Relaxed point defects in SrZrO3 (Cmcm)

Each is one defect in a periodic cell, named by the atoms that it adds and removes. Nearby atoms may have rearranged, and its site needn't be the most stable one. Unless it was free, the lattice is the bulk crystal's, which may come from another functional.

Mn in place of one Zr atom (MnO48Sr16Zr15, charge +3, atomic moments summing to 1.9 μB), loosely relaxed in r2SCAN:
80
Lattice="-8.1759 0 8.2404 -8.1759 0 -8.2404 -8.1759 -8.2667 0" pbc="T T T"
Zr -10.221 -2.064 -8.234
Mn -14.264 -6.092 -8.083
O -14.097 -6.367 -6.338
Sr -16.264 -8.137 -6.159
Sr -12.186 -3.976 -6.169
O -9.985 -2.395 -6.178
O -16.336 -5.933 -4.458
O -14.005 -4.124 -4.385
O -12.269 -1.768 -4.425
O -9.924 0.001 -4.395
Zr -10.221 -2.069 -4.117
Zr -6.134 -2.046 -4.097
Zr -14.314 -6.15 -4.032
O -14.582 -8.243 -3.904
O -10.501 -4.143 -3.852
O -12.284 -6.504 -3.834
O -8.176 -2.34 -3.779
O -9.836 -6.431 -2.08
O -14.582 -5.835 -2.055
Sr -16.529 -4.168 -2.066
Sr -12.296 -4.156 -2.063
Sr -8.26 -4.217 -2.073
O -5.753 -2.279 -2.053
O -10.499 -1.75 -2.053
Sr -8.306 -0.127 -2.106
Sr -4.17 -0.102 -2.109
Sr -12.371 -0.042 -2.088
O -18.175 -6.432 -2.042
O -13.951 -2.193 -2.038
O -14.58 -8.262 -0.323
O -12.251 -6.456 -0.345
O -20.748 -6.39 -0.256
O -18.722 -4.156 -0.278
O -10.333 -4.175 -0.317
O -16.342 -2.333 -0.301
O -8.163 -2.325 -0.34
O -22.622 -8.159 -0.144
Zr -10.278 -6.227 -0.054
Zr -18.35 -6.184 0.036
Zr -14.306 -6.179 0.018
Zr -14.288 -2.08 0.012
Zr -10.211 -2.073 0.003
Zr -6.147 -1.985 -0.019
O -7.861 -6.115 0.127
O -5.948 -4.306 0.237
O -18.25 -8.252 0.277
O -9.924 -8.262 0.277
O -16.386 -5.94 0.332
O -14.057 -4.139 0.301
O -4.1 -1.84 0.334
O -12.251 -1.924 0.359
O -14.077 -6.574 2.038
O -18.863 -6.013 2.034
O -10.434 -5.964 2.005
O -6.489 -1.901 2.04
Sr -20.369 -8.214 2.067
Sr -16.305 -8.19 2.083
Sr -12.107 -8.205 2.092
Sr -8.065 -4.05 2.069
Sr -16.233 -4.009 2.094
Sr -12.151 -3.989 2.11
O -9.949 -2.405 2.055
O -14.654 -1.859 2.068
O -16.36 -5.932 3.757
O -12.264 -1.804 3.805
O -9.964 -0.004 3.818
O -14.064 -4.155 3.916
Zr -18.405 -6.205 4.111
Zr -14.319 -6.237 4.077
Zr -10.217 -6.195 4.11
Zr -10.206 -2.057 4.12
Zr -6.137 -2.062 4.122
O -12.265 -6.51 4.311
O -14.627 -8.264 4.402
O -10.507 -4.143 4.399
O -8.169 -2.386 4.415
Sr -12.347 -4.25 6.159
O -10.432 -1.744 6.186
Sr -8.221 -0.094 6.247
O -14.478 -6.002 6.26

Mn in place of one Zr atom (MnO48Sr16Zr15, charge +1, atomic moments summing to 3.8 μB), loosely relaxed in r2SCAN:
80
Lattice="-8.1759 0 8.2404 -8.1759 0 -8.2404 -8.1759 -8.2667 0" pbc="T T T"
O -14.144 -6.39 -6.317
Sr -16.23 -8.087 -6.223
Sr -12.199 -4.028 -6.199
O -9.985 -2.458 -6.184
O -12.271 -1.773 -4.466
O -16.35 -5.89 -4.418
O -14.001 -4.131 -4.398
O -9.917 -0.001 -4.445
Zr -14.314 -6.172 -4.117
Zr -10.219 -6.199 -4.119
Zr -10.225 -2.069 -4.12
Zr -6.134 -2.067 -4.12
O -14.594 -8.251 -3.913
O -12.277 -6.523 -3.882
O -10.517 -4.14 -3.809
O -8.175 -2.364 -3.757
O -9.879 -6.448 -2.063
O -14.526 -5.859 -2.077
Sr -16.514 -4.208 -2.051
Sr -12.335 -4.221 -2.054
O -5.738 -2.246 -2.063
O -10.494 -1.694 -2.056
Sr -8.284 -0.15 -2.091
Sr -4.193 -0.062 -2.083
O -18.102 -6.456 -2.05
Sr -8.255 -4.262 -2.03
O -13.924 -2.197 -2.042
Sr -12.407 -0.021 -2.003
O -8.175 -2.305 -0.371
O -16.337 -2.244 -0.354
O -12.251 -6.438 -0.32
O -18.619 -4.136 -0.336
O -10.417 -4.144 -0.32
O -6.373 -0.011 -0.294
O -22.645 -8.136 -0.161
O -20.562 -6.366 -0.208
Zr -18.413 -6.196 0.011
Zr -14.305 -6.199 -0.002
Zr -10.206 -6.207 -0.011
Zr -14.298 -2.072 0.019
Zr -10.219 -2.065 0.003
Zr -6.142 -2.053 -0.014
Zr -2.045 -2.066 0.002
O -8.053 -6.032 0.199
O -5.974 -4.265 0.155
O -18.19 -8.259 0.317
O -16.363 -5.955 0.303
O -14.064 -4.121 0.285
O -1.816 0 0.332
O -4.103 -1.896 0.352
O -12.265 -1.831 0.368
Sr -20.354 -8.136 2.033
O -10.52 -5.951 2.045
Sr -8.023 -4.112 2.009
O -6.521 -1.929 2.039
Sr -16.276 -8.16 2.063
Sr -12.102 -8.192 2.056
O -14.086 -6.538 2.066
O -18.729 -5.952 2.059
Sr -16.242 -4.075 2.085
Sr -12.159 -3.982 2.094
O -9.951 -2.452 2.055
O -14.707 -1.888 2.063
O -12.268 -1.777 3.758
O -9.929 0 3.805
O -16.339 -5.898 3.857
O -14.023 -4.153 3.912
Zr -14.3 -6.225 4.116
Zr -10.22 -6.199 4.12
Zr -10.213 -2.065 4.119
Zr -6.133 -2.067 4.118
O -12.267 -6.531 4.398
O -10.528 -4.14 4.442
O -6.447 -0.006 4.389
O -8.171 -2.369 4.464
Sr -12.384 -4.301 6.228
O -10.456 -1.684 6.182
Sr -8.244 -0.105 6.204
O -14.468 -6.011 6.303
Mn -14.307 -6.2 8.235

Mn in place of one Zr atom (MnO48Sr16Zr15, charge -1, atomic moments summing to 3.9 μB), loosely relaxed in r2SCAN:
80
Lattice="-8.1759 0 8.2404 -8.1759 0 -8.2404 -8.1759 -8.2667 0" pbc="T T T"
Sr -16.185 -8.037 -6.231
Sr -12.242 -4.041 -6.223
O -10.006 -2.464 -6.185
O -14.092 -6.502 -6.089
O -18.076 -8.265 -4.453
O -12.265 -1.758 -4.471
O -16.354 -5.872 -4.354
O -13.984 -4.122 -4.373
Zr -14.289 -6.2 -4.106
Zr -10.221 -6.201 -4.121
Zr -10.227 -2.069 -4.123
O -10.506 -4.134 -3.799
O -8.178 -2.365 -3.769
O -6.402 -0.007 -3.764
O -12.251 -6.491 -3.725
O -9.794 -6.42 -2.07
Sr -12.358 -4.259 -2.056
Sr -16.52 -4.233 -2.053
O -5.736 -2.32 -2.073
O -10.502 -1.672 -2.059
Sr -8.293 -0.147 -2.065
Sr -20.63 -8.263 -2.026
O -18.122 -6.456 -2.044
O -14.542 -5.796 -2.025
Sr -8.223 -4.258 -2.023
O -13.913 -2.218 -2.047
Sr -4.232 -0.099 -2.043
O -8.184 -2.292 -0.382
O -12.231 -6.462 -0.315
O -20.55 -6.403 -0.255
O -18.668 -4.135 -0.325
O -10.441 -4.139 -0.325
O -16.344 -2.329 -0.328
O -6.392 -0.014 -0.331
O -22.685 -8.221 -0.233
Zr -18.449 -6.199 0.019
Zr -14.309 -6.201 -0.002
Zr -10.168 -6.201 -0.023
Zr -10.219 -2.066 -0.002
Zr -6.139 -2.104 -0.016
Zr -14.301 -2.033 0.014
O -5.93 -4.182 0.228
O -18.176 -8.261 0.324
O -9.947 -8.265 0.323
O -8.067 -6.001 0.253
O -16.386 -5.94 0.315
O -14.048 -4.122 0.328
O -4.095 -1.805 0.324
O -12.255 -1.842 0.379
Sr -20.393 -8.143 2.021
O -14.075 -6.607 2.022
O -10.492 -5.945 2.042
Sr -7.981 -4.136 2.021
Sr -16.206 -4.033 2.039
O -6.526 -1.915 2.044
Sr -12.095 -8.171 2.051
Sr -16.258 -8.145 2.052
O -18.822 -5.98 2.068
Sr -12.15 -3.987 2.063
O -9.938 -2.464 2.056
O -14.703 -1.814 2.07
O -16.367 -5.91 3.721
O -14.039 -4.129 3.761
O -12.261 -1.77 3.766
O -9.932 0 3.795
Zr -14.328 -6.202 4.103
Zr -10.221 -6.201 4.12
Zr -14.307 -2.068 4.118
Zr -10.211 -2.063 4.121
Zr -6.131 -2.068 4.117
O -12.263 -6.529 4.35
O -10.539 -4.135 4.448
O -6.457 -0.014 4.371
O -8.173 -2.377 4.469
O -14.525 -5.901 6.086
Sr -12.43 -4.368 6.228
O -10.434 -1.671 6.183
Sr -8.202 -0.093 6.22
Mn -14.308 -6.201 8.239
Zr -10.219 -2.067 8.239

Mn in place of one Zr atom (MnO48Sr16Zr15, charge -3, atomic moments summing to 4.1 μB), relaxed in r2SCAN:
80
Lattice="-8.1759 0 8.2404 -8.1759 0 -8.2404 -8.1759 -8.2667 0" pbc="T T T"
Sr -16.162 -8.021 -6.269
Sr -12.19 -4.019 -6.215
O -10.029 -2.468 -6.184
O -14.068 -6.545 -6.109
O -18.06 -8.264 -4.463
O -16.359 -5.853 -4.442
O -13.984 -4.13 -4.426
O -12.266 -1.74 -4.442
Zr -14.304 -6.203 -4.13
Zr -10.22 -6.2 -4.121
Zr -10.223 -2.065 -4.121
O -14.613 -8.263 -3.784
O -12.256 -6.505 -3.756
O -10.526 -4.137 -3.804
O -8.175 -2.398 -3.774
O -17.978 -6.422 -2.068
O -9.829 -6.414 -2.065
Sr -12.378 -4.295 -2.066
Sr -16.51 -4.234 -2.064
O -13.935 -2.315 -2.062
O -5.739 -2.294 -2.072
O -10.472 -1.661 -2.058
Sr -8.292 -0.184 -2.073
Sr -4.234 -0.127 -2.058
O -14.541 -5.784 -2.046
Sr -8.261 -4.279 -2.004
Sr -12.498 -0.079 -2.006
O -14.641 -8.249 -0.34
O -20.377 -6.536 -0.335
O -12.269 -6.528 -0.343
O -18.721 -4.135 -0.312
O -10.553 -4.129 -0.321
O -16.358 -2.44 -0.292
O -8.179 -2.368 -0.344
O -14.632 -0.079 -0.291
Zr -18.417 -6.212 -0.012
Zr -14.308 -6.201 -0.002
Zr -10.199 -6.189 0.009
Mn -6.132 -6.201 -0.001
Zr -14.319 -2.058 0.003
Zr -10.22 -2.067 -0.002
Zr -6.121 -2.076 -0.006
Zr -2.044 -2.067 -0.001
O -16.347 -5.873 0.34
O -8.239 -5.866 0.333
O -13.975 -4.153 0.338
O -5.807 -4.056 0.288
O -12.261 -1.768 0.34
O -4.082 -1.695 0.289
O -9.887 -0.005 0.317
O -1.719 0.001 0.31
Sr -20.355 -8.124 2.001
O -14.075 -6.617 2.044
Sr -7.941 -4.055 2.002
Sr -12.106 -8.169 2.06
Sr -16.237 -8.107 2.063
O -18.787 -5.988 2.062
O -10.639 -5.98 2.066
Sr -16.206 -4.008 2.056
Sr -12.147 -3.95 2.069
O -9.967 -2.474 2.054
O -14.701 -1.841 2.069
O -6.505 -1.82 2.059
O -18.09 -8.264 3.801
O -16.36 -5.896 3.753
O -14.002 -4.139 3.781
O -12.265 -1.736 3.772
Zr -14.313 -6.198 4.128
Zr -10.22 -6.2 4.119
Zr -14.308 -2.067 4.119
Zr -10.217 -2.07 4.117
Zr -6.132 -2.067 4.118
O -12.257 -6.548 4.438
O -8.173 -2.394 4.439
O -6.456 -0.005 4.423
O -10.556 -4.137 4.46
O -14.548 -5.856 6.107
O -10.411 -1.666 6.181
Sr -8.249 -0.115 6.211
Sr -12.454 -4.382 6.267

Mn in place of one Zr atom (MnO48Sr16Zr15, charge -2, atomic moments summing to 4.8 μB), loosely relaxed in r2SCAN:
80
Lattice="-8.1759 0 8.2404 -8.1759 0 -8.2404 -8.1759 -8.2667 0" pbc="T T T"
Sr -16.17 -8.022 -6.274
Sr -12.208 -4.041 -6.224
O -10.009 -2.461 -6.181
O -14.068 -6.541 -6.103
O -12.263 -1.764 -4.458
O -9.896 0 -4.461
O -16.358 -5.869 -4.437
O -14.006 -4.12 -4.43
Zr -14.302 -6.201 -4.132
Zr -10.22 -6.201 -4.122
Zr -10.221 -2.063 -4.119
O -10.503 -4.132 -3.805
O -8.177 -2.374 -3.753
O -6.412 -0.004 -3.779
O -12.256 -6.482 -3.748
O -17.987 -6.421 -2.069
O -9.833 -6.417 -2.069
Sr -12.368 -4.295 -2.066
Sr -16.509 -4.234 -2.065
O -13.925 -2.307 -2.062
O -5.726 -2.29 -2.075
O -10.485 -1.664 -2.06
Sr -8.28 -0.161 -2.066
O -14.547 -5.789 -2.046
Sr -8.256 -4.279 -1.995
Sr -4.233 -0.091 -2.048
Sr -12.494 -0.044 -2.001
O -14.602 -8.255 -0.351
O -8.182 -2.334 -0.365
O -20.382 -6.51 -0.333
O -12.267 -6.493 -0.347
O -18.695 -4.131 -0.31
O -10.526 -4.123 -0.326
O -16.362 -2.406 -0.316
O -14.597 -0.082 -0.291
Zr -18.422 -6.214 -0.01
Zr -14.308 -6.201 -0.002
Zr -10.193 -6.188 0.006
Mn -6.132 -6.201 -0.001
Zr -14.317 -2.057 0.003
Zr -10.219 -2.067 -0.001
Zr -6.124 -2.078 -0.006
O -16.349 -5.908 0.345
O -8.234 -5.892 0.33
O -14.013 -4.147 0.347
O -5.841 -4.053 0.287
O -4.078 -1.729 0.313
O -9.915 -0.011 0.323
O -1.746 -0.004 0.308
O -12.257 -1.801 0.361
Sr -20.359 -8.122 1.993
O -14.069 -6.613 2.043
Sr -7.944 -4.09 1.996
Sr -16.206 -4.044 2.045
Sr -12.108 -8.168 2.063
Sr -16.247 -8.107 2.061
O -18.783 -5.985 2.066
O -10.628 -5.981 2.066
Sr -12.161 -3.974 2.064
O -9.955 -2.47 2.057
O -14.713 -1.844 2.072
O -6.515 -1.827 2.059
O -16.36 -5.92 3.745
O -12.263 -1.76 3.75
O -14.028 -4.13 3.776
O -9.935 -0.002 3.802
Zr -14.313 -6.2 4.129
Zr -10.22 -6.201 4.119
Zr -14.308 -2.068 4.119
Zr -10.219 -2.071 4.116
Zr -6.132 -2.067 4.118
O -12.258 -6.532 4.434
O -6.435 -0.014 4.429
O -10.543 -4.134 4.457
O -8.177 -2.37 4.456
O -14.548 -5.861 6.101
O -10.431 -1.674 6.179
Sr -8.233 -0.094 6.223
Sr -12.445 -4.381 6.27
Zr -10.22 -2.067 8.239

Mn in place of one Zr atom (MnO48Sr16Zr15, charge +2, atomic moments summing to 2.9 μB), loosely relaxed in r2SCAN:
80
Lattice="-8.1759 0 8.2404 -8.1759 0 -8.2404 -8.1759 -8.2667 0" pbc="T T T"
Mn -14.282 -6.185 -8.164
Zr -10.211 -2.056 -8.228
O -14.113 -6.39 -6.342
Sr -16.257 -8.115 -6.194
Sr -12.191 -3.99 -6.19
O -9.972 -2.417 -6.175
O -18.087 -8.261 -4.416
O -16.335 -5.915 -4.443
O -13.995 -4.126 -4.39
O -12.263 -1.775 -4.446
Zr -18.381 -6.193 -4.116
Zr -14.311 -6.156 -4.063
Zr -10.218 -6.199 -4.117
Zr -14.304 -2.061 -4.113
Zr -10.214 -2.063 -4.112
Zr -6.127 -2.054 -4.103
O -14.58 -8.242 -3.905
O -12.273 -6.508 -3.847
O -10.503 -4.139 -3.834
O -8.167 -2.348 -3.753
O -9.844 -6.435 -2.068
O -14.55 -5.841 -2.065
Sr -12.306 -4.18 -2.05
O -5.739 -2.253 -2.05
Sr -8.278 -0.147 -2.079
Sr -4.178 -0.083 -2.084
O -18.126 -6.446 -2.04
Sr -16.51 -4.169 -2.045
Sr -8.235 -4.23 -2.022
O -13.926 -2.181 -2.027
O -10.498 -1.712 -2.05
Sr -12.38 -0.025 -2.034
O -8.166 -2.284 -0.352
O -14.544 -8.265 -0.293
O -12.241 -6.434 -0.33
O -18.617 -4.134 -0.31
O -10.382 -4.147 -0.321
O -16.325 -2.257 -0.326
O -20.632 -6.343 -0.239
O -22.622 -8.118 -0.13
Zr -18.36 -6.185 0.022
Zr -14.295 -6.192 0.015
Zr -10.234 -6.204 -0.026
Zr -14.282 -2.076 0.029
Zr -10.211 -2.064 0.01
Zr -6.136 -2.035 -0.007
O -7.973 -6.038 0.15
O -5.959 -4.272 0.184
O -9.972 -8.252 0.31
O -18.212 -8.247 0.303
O -16.367 -5.946 0.331
O -14.062 -4.123 0.301
O -4.093 -1.859 0.35
O -12.253 -1.859 0.38
O -18.816 -5.98 2.041
O -10.451 -5.938 2.026
Sr -8.033 -4.092 2.024
O -6.498 -1.914 2.048
Sr -20.349 -8.173 2.068
Sr -16.289 -8.179 2.071
Sr -12.09 -8.195 2.085
O -14.068 -6.547 2.055
Sr -16.236 -4.033 2.093
Sr -12.146 -3.985 2.106
O -9.939 -2.433 2.062
O -14.681 -1.875 2.076
O -18.122 -8.263 3.809
O -16.343 -5.921 3.798
O -12.26 -1.798 3.784
O -14.037 -4.152 3.93
Zr -14.297 -6.226 4.102
Zr -10.202 -2.061 4.123
O -12.254 -6.515 4.346
O -14.613 -8.262 4.408
O -10.505 -4.139 4.441
O -8.161 -2.36 4.457
Sr -12.349 -4.258 6.227
O -10.437 -1.7 6.189
Sr -8.224 -0.105 6.238
O -14.459 -6.023 6.293

One interstitial O atom (O49Sr16Zr16), relaxed in r2SCAN with the lattice free:
81
Lattice="8.234 -0.0344 8.2197 8.234 0.0344 -8.2197 0 8.2196 8.1852" pbc="T T T"
O 8.218 1.919 -4.531
O 5.88 0.051 -4.392
O 10.374 0.062 -4.432
Zr 10.272 2.079 -4.13
Sr 4.117 0.141 -2.212
Sr 12.351 0.095 -2.182
O 6.501 1.816 -2.06
O 9.947 1.819 -2.065
Sr 8.274 4.008 -1.974
O 8.239 6.012 -0.417
O 4.117 1.774 -0.276
O 5.894 4.153 -0.265
O 10.611 4.152 -0.331
O 12.351 1.739 -0.241
Zr 6.192 2.081 0
Zr 10.281 2.076 -0.019
O 8.238 2.457 0.234
O 1.756 0.026 0.305
O 6.478 0.026 0.305
O 9.984 0.023 0.259
O 14.717 0.023 0.259
Sr 12.351 4.168 1.697
Sr 4.117 4.236 1.89
Sr 4.117 0.208 1.959
Sr 12.351 0.167 1.968
O 2.404 2.371 2.041
O 5.829 2.371 2.041
O 10.629 2.356 2.035
O 14.073 2.356 2.035
O 6.507 5.941 2.027
O 10.003 5.872 2.029
Sr 8.233 8.131 2.14
Sr 8.22 4.048 2.195
O 8.249 1.885 3.689
O 6.094 0.028 3.787
O 10.587 0.016 3.828
O 4.117 5.845 3.838
O 12.351 6.663 3.754
O 12.351 5.21 3.934
Zr 6.196 2.045 4.089
Zr 10.289 2.099 4.097
Zr 14.412 2.099 4.097
Zr 6.164 6.2 4.084
Zr 10.243 6.158 4.09
O 8.232 6.529 4.321
O 1.794 4.138 4.381
O 6.44 4.138 4.381
O 9.847 4.116 4.381
O 14.854 4.116 4.381
O 4.117 2.172 4.469
O 12.351 2.303 4.496
Sr 4.117 4.231 6.009
O 10.643 6.438 6.122
O 14.059 6.438 6.122
O 2.379 6.495 6.135
O 5.854 6.495 6.135
O 6.52 1.785 6.155
O 9.967 1.781 6.16
Sr 8.193 3.973 6.246
Sr 12.351 4.156 6.208
Sr 8.228 8.16 6.251
O 8.228 5.978 7.803
O 5.856 4.118 7.889
O 10.574 4.119 7.955
Zr 6.186 2.042 8.201
Zr 10.276 2.046 8.219
Zr 2.063 6.187 8.189
Zr 6.171 6.187 8.189
Zr 10.283 6.181 8.193
Zr 14.419 6.181 8.193
O 8.229 2.423 8.454
O 4.117 6.423 8.556
O 12.351 6.397 8.561
O 6.464 5.837 10.248
O 9.961 5.907 10.247
Sr 8.247 4.014 10.415
Sr 8.235 8.096 10.36
Zr 6.225 6.124 12.309
Zr 10.304 6.165 12.304
O 8.236 6.494 12.541
Sr 8.24 8.126 14.471

One interstitial Na atom (NaO48Sr16Zr16, charge +1), loosely relaxed in r2SCAN:
81
Lattice="-8.1759 0 8.2404 -8.1759 0 -8.2404 -8.1759 -8.2667 0" pbc="T T T"
Sr -16.295 -8.077 -6.177
O -14.105 -6.546 -6.179
Sr -12.176 -3.989 -6.17
O -9.998 -2.406 -6.18
O -16.327 -5.83 -4.388
O -14.029 -4.112 -4.438
O -12.268 -1.772 -4.429
O -9.861 -0.048 -4.289
Zr -18.322 -6.264 -4.065
Zr -14.303 -6.185 -4.112
Zr -10.229 -2.101 -4.108
Zr -6.195 -2.012 -4.059
O -14.687 -8.228 -3.76
O -12.256 -6.514 -3.841
O -10.522 -4.147 -3.79
O -8.184 -2.419 -3.782
O -9.826 -6.439 -2.081
Sr -16.506 -4.2 -2.114
O -14 -2.284 -2.08
Sr -12.401 -0.095 -2.053
Sr -4.226 -0.092 -2.054
O -18.005 -6.442 -2.037
O -14.472 -5.757 -2.047
Sr -12.348 -4.221 -2.032
Sr -8.327 -4.202 -2.004
O -5.824 -2.284 -2.036
O -10.472 -1.775 -2.046
Sr -8.316 -0.201 -2.005
O -22.865 -8.228 -0.353
O -14.58 -8.237 -0.307
O -20.432 -6.506 -0.277
O -10.514 -4.164 -0.25
O -18.697 -4.148 -0.331
O -16.358 -2.414 -0.334
O -12.236 -6.446 -0.165
O -8.214 -2.336 -0.248
Zr -10.15 -6.264 -0.054
Zr -14.367 -2.012 -0.058
Zr -18.375 -6.186 0.003
Zr -14.335 -6.188 -0.039
Zr -6.129 -6.186 -0.007
Zr -18.402 -2.1 -0.009
Zr -10.279 -2.07 0.01
Zr -6.15 -2.07 0.021
O -12.307 -1.544 0.147
O -1.688 -0.048 0.169
O -18.066 -8.256 0.316
O -16.331 -5.857 0.327
O -8.154 -5.836 0.271
O -5.853 -4.113 0.327
O -4.093 -1.788 0.312
O -13.931 -4.073 0.37
Sr -16.23 -8.084 2.064
Sr -20.252 -7.973 2.059
O -14.062 -6.526 2.06
O -10.331 -6.275 2.061
O -18.745 -5.953 2.06
Sr -12.188 -4.854 2.06
Sr -16.161 -4.004 2.061
Sr -8.113 -4.035 2.059
O -10.274 -2.474 2.061
Na -12.566 -2.45 2.064
O -14.668 -1.769 2.062
O -6.488 -1.795 2.062
Sr -3.984 -0.005 2.052
O -18.069 -8.255 3.802
O -16.334 -5.85 3.799
O -13.931 -4.072 3.752
O -12.307 -1.541 3.98
Zr -18.377 -6.187 4.121
Zr -10.277 -2.07 4.115
Zr -6.148 -2.067 4.103
Zr -14.337 -6.187 4.156
O -12.236 -6.452 4.29
O -14.577 -8.235 4.434
O -10.51 -4.162 4.373
O -8.211 -2.338 4.37
Sr -12.347 -4.22 6.144
Sr -8.315 -0.201 6.123
O -14.468 -5.758 6.17
O -10.471 -1.772 6.17

One O vacancy (O47Sr16Zr16), relaxed in r2SCAN:
79
Lattice="-8.1759 0 8.2404 -8.1759 0 -8.2404 8.1759 -8.2667 0" pbc="T T T"
Sr -0.097 -8.132 -6.18
O -2.288 -6.573 -6.18
Sr -4.182 -3.99 -6.18
O -6.373 -2.429 -6.18
O 0 -5.911 -4.459
O 1.75 -8.265 -4.424
O -2.334 -4.138 -4.422
O -4.09 -1.774 -4.446
Zr -6.129 -6.2 -4.118
Zr -2.046 -6.209 -4.124
Zr -6.134 -2.07 -4.119
Zr -2.046 -2.071 -4.12
O -4.086 -6.491 -3.775
O -5.838 -4.132 -3.809
O -8.175 -2.363 -3.779
O -9.932 -0.008 -3.817
O -6.515 -6.396 -2.052
O 1.661 -6.396 -2.068
O -1.796 -5.849 -2.062
Sr -3.987 -4.294 -2.054
Sr -8.044 -4.229 -2.054
Sr 0.132 -4.229 -2.067
O -10.599 -2.295 -2.059
O -2.423 -2.295 -2.061
O -5.896 -1.679 -2.069
Sr -12.115 -0.092 -2.056
Sr -8.075 -0.133 -2.064
Sr -3.94 -0.092 -2.064
O -4.085 -6.487 -0.342
O 4.09 -6.491 -0.345
O -5.839 -4.119 -0.26
O 2.338 -4.132 -0.311
O -8.166 -2.373 -0.298
O 0.001 -2.363 -0.341
O -9.928 -0.007 -0.31
O -1.756 -0.008 -0.303
Zr -6.132 -6.206 0.01
Zr -2.036 -6.211 0
Zr 2.047 -6.2 -0.003
Zr 6.13 -6.209 0.004
Zr -10.222 -2.071 0
Zr -6.121 -2.069 -0.012
Zr -2.042 -2.074 -0.001
Zr 2.042 -2.07 -0.001
O -6.425 -8.265 0.304
O 1.765 -8.265 0.282
O -8.176 -5.911 0.339
O 0.004 -5.911 0.332
O -10.51 -4.138 0.302
O -2.32 -4.14 0.292
O -12.266 -1.774 0.326
O -4.092 -1.788 0.333
Sr -4.222 -8.191 2.06
Sr 3.926 -8.197 2.06
Sr -0.076 -8.149 2.06
O -2.291 -6.56 2.06
O -5.729 -6.013 2.06
O 2.428 -5.982 2.06
Sr -8.35 -4.05 2.06
Sr -0.137 -4.052 2.06
Sr -4.149 -4.035 2.06
O -1.657 -1.864 2.06
O -9.873 -1.85 2.06
O 1.765 -8.265 3.838
O 0.004 -5.911 3.788
O -2.32 -4.14 3.829
O -4.092 -1.788 3.787
Zr -6.132 -6.206 4.111
Zr -2.036 -6.211 4.12
Zr -6.121 -2.069 4.132
Zr -2.042 -2.074 4.121
O -5.839 -4.119 4.38
O -8.166 -2.373 4.419
O -9.928 -0.007 4.43
O -4.085 -6.487 4.462
O -1.796 -5.849 6.183
Sr -3.987 -4.294 6.174
O -5.896 -1.679 6.189
Sr -8.075 -0.133 6.184

One O vacancy (O47Sr16Zr16, charge +2), loosely relaxed in r2SCAN:
79
Lattice="-8.1759 0 8.2404 -8.1759 0 -8.2404 -8.1759 -8.2667 0" pbc="T T T"
Zr -14.314 -6.195 -8.217
Sr -16.449 -8.121 -6.173
O -13.924 -6.006 -6.17
Sr -12.239 -4.115 -6.194
O -9.796 -1.881 -6.185
O -12.321 -1.919 -4.634
O -16.363 -5.956 -4.44
O -10.432 -4.15 -4.411
O -6.397 -0.004 -4.434
Zr -14.312 -6.202 -4.127
Zr -10.233 -2.083 -4.139
O -14.059 -4.098 -3.901
Zr -14.25 -2.017 -3.921
O -12.261 -6.442 -3.783
O -10.027 -0.016 -3.847
O -8.184 -2.3 -3.744
O -14.69 -6.416 -2.056
O -18.144 -5.881 -2.061
O -9.966 -5.897 -2.059
Sr -12.166 -4.317 -2.052
Sr -16.249 -4.229 -2.08
Sr -8.086 -4.232 -2.055
O -10.613 -2.29 -2.074
O -5.849 -1.633 -2.092
Sr -8.15 -0.07 -2.142
Sr -3.882 -0.03 -2.112
O -14.034 -1.636 -2.036
Sr -12.076 -0.021 -1.987
O -12.274 -6.464 -0.357
O -16.351 -2.288 -0.397
O -20.438 -6.416 -0.326
O -14.08 -4.137 -0.333
O -9.974 -0.007 -0.335
O -1.834 -0.014 -0.282
O -8.12 -2.335 -0.189
Zr -6.074 -2.009 -0.207
O -5.885 -4.082 -0.142
Zr -18.38 -6.208 0.003
Zr -14.307 -6.206 0.01
Zr -10.242 -6.208 0.002
Zr -18.395 -2.081 0.009
Zr -14.325 -2.074 0.045
Zr -10.226 -2.064 -0.005
O -22.741 -8.265 0.317
O -8.189 -5.968 0.331
O -18.599 -4.146 0.288
O -10.474 -4.138 0.284
O -12.274 -1.821 0.333
O -16.345 -5.998 0.364
O -6.347 -0.056 0.435
O -4.126 -1.893 0.456
O -9.901 -1.846 2.047
Sr -20.572 -8.198 2.051
Sr -12.37 -8.165 2.05
Sr -16.481 -8.106 2.078
O -18.661 -6.543 2.061
O -10.455 -6.507 2.059
O -13.916 -5.942 2.065
Sr -16.491 -4.101 2.063
Sr -8.433 -4.123 2.061
Sr -12.333 -3.985 2.057
O -14.579 -2.457 2.056
O -6.338 -0.045 3.711
O -16.343 -5.982 3.781
O -10.473 -4.139 3.816
O -12.27 -1.814 3.771
Zr -18.386 -6.208 4.117
Zr -14.3 -6.197 4.113
Zr -10.239 -6.206 4.118
Zr -14.324 -2.074 4.068
Zr -10.225 -2.066 4.11
O -8.107 -2.369 4.216
O -9.954 -0.013 4.437
O -12.27 -6.457 4.495
O -14.073 -4.129 4.456
O -14.681 -6.387 6.193
Sr -12.167 -4.309 6.177
O -10.584 -2.299 6.174
Sr -8.14 -0.038 6.252
